Relaxed surfaces of TbPbSn2 (P4/mmm)

Miller indices refer to the conventional cell with roughly a = 4.8 Å, c = 4.6 Å. A slab's termination, or an adsorbate's site, needn't be the most stable one. Unless it was free, the lattice is the bulk crystal's, which may come from another functional.

A (111) slab (6 Pb, 12 Sn and 6 Tb atoms), relaxed in r2SCAN+rVV10:
24
Lattice="6.6732 0 0 3.3137 5.7924 0 0 0 29.017" pbc="T T F"
Pb 5.019 2.911 7.453
Sn 8.244 2.984 7.643
Sn 6.684 5.674 7.643
Tb 0.013 0.008 7.944
Sn 4.93 1.022 10.333
Sn 3.335 3.772 10.333
Pb 1.707 0.99 10.412
Tb 6.646 3.855 10.547
Tb 3.39 1.966 13.101
Pb 8.386 4.864 13.126
Sn 6.717 1.943 13.182
Sn 5.022 4.865 13.182
Sn 3.362 0.032 15.835
Sn 1.697 2.903 15.835
Tb 0.015 0.009 15.916
Pb 5.006 2.903 15.891
Tb 6.747 3.913 18.47
Pb 1.698 0.985 18.605
Sn 5.149 0.953 18.684
Sn 3.384 3.996 18.684
Tb 3.392 1.968 21.073
Sn 6.709 2.093 21.374
Sn 5.148 4.784 21.374
Pb 8.373 4.856 21.565

A (221) slab (14 Pb, 28 Sn and 14 Tb atoms), relaxed in r2SCAN+rVV10:
56
Lattice="6.6962 0 0 0 19.9661 0 0 0 26.4196" pbc="T T F"
Sn 1.833 1.494 7.827
Sn 4.863 1.494 7.827
Pb 0 18.758 8.315
Pb 3.348 8.944 8.394
Tb 3.348 18.676 8.837
Tb 0 8.733 8.895
Sn 1.828 6.181 9.258
Sn 4.869 6.181 9.258
Sn 1.539 16.044 9.289
Sn 5.157 16.044 9.289
Pb 0 3.41 9.766
Pb 3.348 13.251 9.767
Tb 3.348 3.383 10.165
Tb 0 13.318 10.303
Sn 1.787 10.591 10.711
Sn 4.909 10.591 10.711
Sn 1.599 0.564 10.8
Sn 5.097 0.564 10.8
Pb 0 7.737 11.718
Pb 3.348 17.734 11.713
Tb 3.348 7.854 11.794
Tb 0 17.773 11.782
Sn 1.624 4.953 12.332
Sn 5.072 4.953 12.332
Sn 1.746 14.918 12.33
Sn 4.95 14.918 12.33
Tb 0 2.184 13.21
Pb 3.348 2.184 13.21
Pb 0 12.167 13.21
Tb 3.348 12.167 13.21
Sn 1.746 9.416 14.09
Sn 4.95 9.416 14.09
Sn 1.624 19.382 14.088
Sn 5.072 19.382 14.088
Tb 0 6.562 14.638
Tb 3.348 16.48 14.626
Pb 3.348 6.601 14.707
Pb 0 16.598 14.702
Sn 1.599 3.805 15.619
Sn 5.097 3.805 15.619
Sn 1.787 13.744 15.708
Sn 4.909 13.744 15.708
Tb 0 11.016 16.117
Tb 3.348 0.986 16.255
Pb 0 0.959 16.653
Pb 3.348 11.084 16.653
Sn 1.539 8.291 17.131
Sn 5.157 8.291 17.131
Sn 1.828 18.153 17.162
Sn 4.869 18.153 17.162
Tb 0 15.602 17.524
Tb 3.348 5.658 17.583
Pb 3.348 15.391 18.026
Pb 0 5.576 18.105
Sn 1.833 2.874 18.592
Sn 4.863 2.874 18.592

A (110) slab (10 Pb, 20 Sn and 10 Tb atoms), relaxed in r2SCAN+rVV10:
40
Lattice="6.6962 0 0 0 9.4049 0 0 0 32.1204" pbc="T T F"
Sn 1.488 7.054 7.816
Sn 5.208 7.054 7.816
Pb 3.348 0.098 9.046
Pb 3.348 4.605 9.046
Tb 0 4.757 9.738
Tb 0 9.35 9.738
Sn 1.799 2.351 10.932
Sn 4.897 2.351 10.932
Sn 1.804 7.054 10.962
Sn 4.892 7.054 10.962
Tb 3.348 4.736 12.703
Tb 3.348 9.372 12.703
Pb 0 4.717 12.821
Pb 0 9.39 12.821
Sn 1.686 2.351 14.344
Sn 5.01 2.351 14.344
Sn 1.673 7.054 14.422
Sn 5.023 7.054 14.422
Tb 0 0 16.06
Pb 3.348 0 16.06
Tb 0 4.702 16.06
Pb 3.348 4.702 16.06
Sn 1.673 2.351 17.699
Sn 5.023 2.351 17.699
Sn 1.686 7.054 17.776
Sn 5.01 7.054 17.776
Pb 0 0.015 19.299
Pb 0 4.687 19.299
Tb 3.348 0.033 19.418
Tb 3.348 4.669 19.418
Sn 1.804 2.351 21.158
Sn 4.892 2.351 21.158
Sn 1.799 7.054 21.188
Sn 4.897 7.054 21.188
Tb 0 0.054 22.383
Tb 0 4.648 22.383
Pb 3.348 4.8 23.074
Pb 3.348 9.307 23.074
Sn 1.488 2.351 24.304
Sn 5.208 2.351 24.304

A (212) slab (14 Pb, 28 Sn and 14 Tb atoms), relaxed in r2SCAN+rVV10:
56
Lattice="6.6732 0 0 -0.0459 20.0808 0 0 0 26.3942" pbc="T T F"
Sn 3.379 19.964 7.694
Tb -0.03 19.841 8.075
Pb 5.011 7.293 8.379
Pb 1.761 17.221 8.359
Sn 4.889 17.3 8.5
Sn 1.648 7.211 8.574
Sn 3.33 4.597 9.158
Sn 0.033 14.451 9.361
Tb 6.633 4.431 9.607
Tb 3.358 14.587 9.602
Pb 1.789 1.725 9.847
Sn 4.936 1.68 9.869
Pb 5.035 11.727 9.85
Sn 1.64 11.801 10.002
Sn 3.301 8.975 10.618
Sn -0.003 18.922 10.919
Tb 6.647 9.022 10.952
Tb 3.301 18.999 10.995
Sn 4.906 6.192 11.504
Pb 1.655 6.153 11.632
Sn 1.594 16.215 11.62
Pb 5.024 16.187 11.729
Sn 0.043 3.271 12.415
Tb 3.365 3.284 12.433
Sn 3.373 13.27 12.407
Tb 0.011 13.394 12.586
Sn 1.703 0.57 13.197
Pb 5.039 0.57 13.197
Pb 1.68 10.61 13.197
Sn 5.016 10.61 13.197
Tb 3.348 7.826 13.809
Sn -0.013 7.95 13.987
Tb -0.005 17.936 13.962
Sn 3.317 17.95 13.979
Pb 5.009 5.033 14.666
Sn 1.765 5.005 14.775
Pb 1.705 15.067 14.762
Sn 5.127 15.028 14.891
Tb 0.059 2.221 15.4
Tb 3.386 12.198 15.442
Sn 3.363 2.298 15.475
Sn 0.059 12.246 15.776
Sn 1.719 9.42 16.392
Pb 4.997 9.493 16.544
Pb 1.571 19.495 16.547
Sn 5.097 19.541 16.525
Tb 0.002 6.633 16.793
Tb 3.4 16.79 16.788
Sn 3.327 6.77 17.033
Sn 0.03 16.624 17.237
Sn 1.711 14.009 17.82
Sn 5.144 3.92 17.894
Pb 1.599 3.999 18.035
Pb 5.021 13.927 18.015
Tb 3.39 1.379 18.319
Sn 6.654 1.256 18.7
